Relaxed surfaces of Eu2Ni2Hg (Cmmm)

Miller indices refer to the conventional cell with roughly a = 4.0 Å, b = 13.8 Å, c = 4.0 Å. A slab's termination, or an adsorbate's site, needn't be the most stable one. Unless it was free, the lattice is the bulk crystal's, which may come from another functional.

A (010) slab (4 Eu, 2 Hg and 4 Ni atoms, net moment 28 μB), relaxed in RPBE with the first 5 atoms held:
10
Lattice="4.0867 0 0 0 4.1399 0 0 0 27.5117" pbc="T T F"
Eu 0 0 6.466
Ni 2.043 2.07 7.525
Ni 0 2.07 8.727
Eu 2.043 0 9.645
Hg 0 2.07 11.552
Eu 2.043 0 13.446
Ni 0 2.07 14.362
Ni 2.043 2.07 15.608
Eu 0 0 16.647
Hg 2.043 2.07 18.476

A (010) slab with H added as an adsorbate (16 Eu, 1 H, 8 Hg and 16 Ni atoms, net moment 112 μB), relaxed in RPBE with the first 20 atoms held:
41
Lattice="0 8.2799 0 -8.1735 -4.1399 0 0 0 27.5117" pbc="T T F"
Hg -6.13 -2.07 6.512
Hg -6.13 2.07 6.512
Hg -2.043 2.07 6.512
Hg -2.043 6.21 6.512
Eu -4.087 0 8.345
Eu 0 0 8.345
Eu -4.087 4.14 8.345
Eu 0 4.14 8.345
Ni -6.13 -2.07 9.381
Ni -6.13 2.07 9.381
Ni -2.043 2.07 9.381
Ni -2.043 6.21 9.381
Ni -4.087 -2.07 10.613
Ni -4.087 2.07 10.613
Ni 0 2.07 10.613
Ni 0 6.21 10.613
Eu -6.13 0 11.552
Eu -2.043 0 11.552
Eu -6.13 4.14 11.552
Eu -2.043 4.14 11.552
Hg -8.162 2.07 13.449
Hg -4.098 2.07 13.449
Hg -0.002 2.07 13.446
Hg -4.085 6.21 13.446
Eu -6.13 -0.012 15.359
Eu -2.043 0 15.36
Eu -2.043 4.14 15.36
Eu -6.13 4.152 15.359
Ni -8.145 -2.07 16.263
Ni -4.115 -2.07 16.263
Ni -4.078 2.07 16.291
Ni -0.008 6.21 16.291
Ni -6.13 2.07 17.474
Ni -2.027 2.07 17.472
Ni -2.059 6.21 17.472
Ni -6.13 -2.07 17.674
Eu -8.152 -4.106 18.551
Eu -8.152 -0.034 18.551
Eu -4.108 -0.034 18.551
Eu -4.108 4.174 18.551
H -6.13 -2.07 19.267

A (010) slab with CO added as an adsorbate (1 C, 16 Eu, 8 Hg, 16 Ni and 1 O atoms, net moment 112 μB), relaxed in RPBE with the first 20 atoms held:
42
Lattice="0 8.2799 0 -8.1735 -4.1399 0 0 0 27.5117" pbc="T T F"
Hg -6.13 -2.07 6.512
Hg -6.13 2.07 6.512
Hg -2.043 2.07 6.512
Hg -2.043 6.21 6.512
Eu -4.087 0 8.345
Eu 0 0 8.345
Eu -4.087 4.14 8.345
Eu 0 4.14 8.345
Ni -6.13 -2.07 9.381
Ni -6.13 2.07 9.381
Ni -2.043 2.07 9.381
Ni -2.043 6.21 9.381
Ni -4.087 -2.07 10.613
Ni -4.087 2.07 10.613
Ni 0 2.07 10.613
Ni 0 6.21 10.613
Eu -6.13 0 11.552
Eu -2.043 0 11.552
Eu -6.13 4.14 11.552
Eu -2.043 4.14 11.552
Hg -4.076 -2.055 13.438
Hg -0.01 2.085 13.438
Hg -4.079 2.07 13.452
Hg -0.007 6.21 13.452
Eu -6.129 4.125 15.297
Eu -6.129 0.01 15.357
Eu -2.044 0.03 15.379
Eu -2.042 4.17 15.379
Ni -8.169 -2.049 16.23
Ni -4.089 -2.049 16.23
Ni -4.062 2.098 16.3
Ni -0.023 6.237 16.3
Ni -6.129 2.121 17.442
Ni -6.129 -2.075 17.516
Ni -2.02 2.114 17.497
Ni -2.065 6.252 17.497
Eu -8.144 -4.073 18.564
Eu -8.118 0.017 18.605
Eu -4.138 0.019 18.604
Eu -4.117 4.208 18.566
C -6.123 -2.012 19.305
O -6.127 -1.055 20.135

A (010) slab with CO added as an adsorbate (1 C, 16 Eu, 8 Hg, 16 Ni and 1 O atoms, net moment 112.1 μB), relaxed in RPBE with the first 20 atoms held:
42
Lattice="0 8.2799 0 -8.1735 -4.1399 0 0 0 27.5117" pbc="T T F"
Hg -6.13 -2.07 6.512
Hg -6.13 2.07 6.512
Hg -2.043 2.07 6.512
Hg -2.043 6.21 6.512
Eu -4.087 0 8.345
Eu 0 0 8.345
Eu -4.087 4.14 8.345
Eu 0 4.14 8.345
Ni -6.13 -2.07 9.381
Ni -6.13 2.07 9.381
Ni -2.043 2.07 9.381
Ni -2.043 6.21 9.381
Ni -4.087 -2.07 10.613
Ni -4.087 2.07 10.613
Ni 0 2.07 10.613
Ni 0 6.21 10.613
Eu -6.13 0 11.552
Eu -2.043 0 11.552
Eu -6.13 4.14 11.552
Eu -2.043 4.14 11.552
Hg -8.164 -2.07 13.447
Hg -4.099 -2.07 13.447
Hg -8.171 2.07 13.446
Hg -4.093 2.07 13.446
Eu -2.047 0 15.341
Eu -2.047 4.14 15.341
Eu -6.133 0.015 15.375
Eu -6.133 4.125 15.375
Ni -8.099 2.07 16.303
Ni -4.169 2.07 16.302
Ni -0.023 2.07 16.286
Ni -4.072 6.21 16.286
Ni -2.093 2.07 17.449
Ni -2.001 6.21 17.449
Ni -6.134 -2.07 17.462
Ni -6.135 2.07 17.862
Eu -4.056 -0.02 18.547
Eu -0.039 0.02 18.547
Eu -0.039 4.12 18.547
Eu -4.056 4.16 18.547
C -6.133 2.07 19.604
O -6.134 2.07 20.811
